Relaxed structures: I-42d CuBS2(110) on I4/mmm Na2HgO2(110)

3 cells of CuBS2(110) on 3 of Na2HgO2(110), with [1-10] along [1-1-1]; the film is strained by +4.4% and −4.8% in the plane and +0.4% along its normal. The learned potential PET-MAD placed the film on the substrate, for up to three pairs of terminations. DFT then relaxed up to 6 Å on each side of the interface, with the rest of the substrate held and the rest of the film rigid, and the same atoms of each slab alone.

The strained slab of I-42d CuBS2(110) alone (33 B, 33 Cu and 66 S atoms), relaxed in r2SCAN+rVV10:
132
Lattice="2.3681 6.656 0 -11.8405 6.656 0 0 0 32" pbc="T T F"
S -0.941 2.833 6.686
S -4.098 7.27 6.686
S -7.256 11.707 6.686
S -5.734 3.591 7.298
S -0.209 5.81 7.297
S -8.892 8.028 7.298
Cu -0.962 0.756 7.501
Cu -4.119 5.193 7.501
Cu -7.277 9.63 7.501
B 0.115 3.961 7.581
B -8.568 6.178 7.581
B -3.043 8.398 7.581
Cu -2.15 2.906 8.632
Cu -5.307 7.343 8.632
Cu -8.464 11.78 8.632
S -7.144 5.905 8.749
S -1.619 8.124 8.749
S -10.302 10.343 8.749
B -6.599 4.085 8.943
B -1.073 6.304 8.943
B -9.756 8.523 8.943
S -2.62 5.067 9.159
S -11.303 7.286 9.159
S -5.778 9.504 9.159
S -5.405 3.976 10.501
S 0.121 6.195 10.501
S -8.562 8.413 10.501
B -0.654 0.714 10.696
B -3.811 5.151 10.696
B -6.969 9.589 10.696
S -1.254 2.52 10.838
Cu 0.472 3.985 10.784
Cu -8.211 6.203 10.784
S -4.412 6.957 10.838
Cu -2.686 8.422 10.784
S -7.569 11.395 10.838
S -2.814 4.745 12.295
S -11.497 6.963 12.295
S -5.971 9.182 12.295
Cu -6.608 3.985 12.405
Cu -1.082 6.204 12.405
Cu -9.765 8.422 12.405
B -2.228 2.946 12.475
B -5.386 7.383 12.475
B -8.543 11.82 12.475
S -6.972 6.19 12.669
S -1.446 8.409 12.669
S -10.13 10.627 12.669
S -1.051 2.862 14.031
S -4.209 7.3 14.031
S -7.366 11.737 14.031
B 0.534 4.055 14.225
B -8.149 6.273 14.225
B -2.623 8.492 14.225
Cu -0.686 0.659 14.296
Cu -3.844 5.097 14.296
Cu -7.001 9.534 14.296
S -5.574 3.636 14.404
S -0.049 5.855 14.404
S -8.732 8.074 14.404
S -7.155 5.854 15.827
S -1.63 8.072 15.827
S -10.313 10.291 15.827
Cu -2.266 2.876 15.937
Cu -5.424 7.313 15.937
Cu -8.581 11.751 15.937
B -6.57 4.055 16.007
B -1.044 6.274 16.007
B -9.727 8.492 16.007
S -2.631 5.08 16.201
S -11.314 7.299 16.201
S -5.788 9.518 16.201
S -5.393 3.972 17.563
S 0.133 6.19 17.563
S -8.55 8.409 17.563
B -0.65 0.727 17.757
Cu 0.498 3.987 17.828
B -3.807 5.164 17.757
Cu -8.185 6.206 17.828
Cu -2.66 8.425 17.828
B -6.965 9.601 17.757
S -1.233 2.527 17.937
S -4.39 6.964 17.937
S -7.548 11.402 17.937
S -2.814 4.745 19.359
S -11.497 6.963 19.359
S -5.971 9.182 19.359
B -2.228 2.946 19.54
Cu -6.608 3.985 19.47
Cu -1.082 6.204 19.47
B -5.386 7.383 19.54
Cu -9.765 8.422 19.47
B -8.543 11.82 19.54
S -6.972 6.19 19.733
S -1.446 8.409 19.733
S -10.13 10.627 19.733
S -1.049 2.862 21.111
S -4.207 7.3 21.111
S -7.364 11.737 21.111
Cu -0.712 0.647 21.349
B 0.536 4.061 21.273
Cu -3.869 5.084 21.349
B -8.147 6.279 21.273
B -2.621 8.498 21.273
Cu -7.027 9.522 21.349
S -5.6 3.629 21.464
S -0.074 5.848 21.464
S -8.757 8.067 21.464
S -7.15 5.856 22.852
S -1.624 8.075 22.852
S -10.307 10.293 22.852
B -6.621 4.044 23.071
B -1.096 6.262 23.071
B -9.779 8.481 23.071
Cu -2.084 2.73 23.216
Cu -5.241 7.168 23.216
Cu -8.399 11.605 23.216
S -2.644 4.992 23.264
S -11.328 7.211 23.264
S -5.802 9.43 23.264
B -0.986 0.988 24.32
B -4.144 5.426 24.32
B -7.301 9.863 24.32
Cu 0.162 4.033 24.539
Cu -8.521 6.252 24.539
Cu -2.995 8.47 24.539
S -5.511 4.082 24.648
S 0.015 6.3 24.648
S -8.668 8.519 24.648
S -1.172 2.463 25.299
S -4.33 6.901 25.299
S -7.487 11.338 25.299
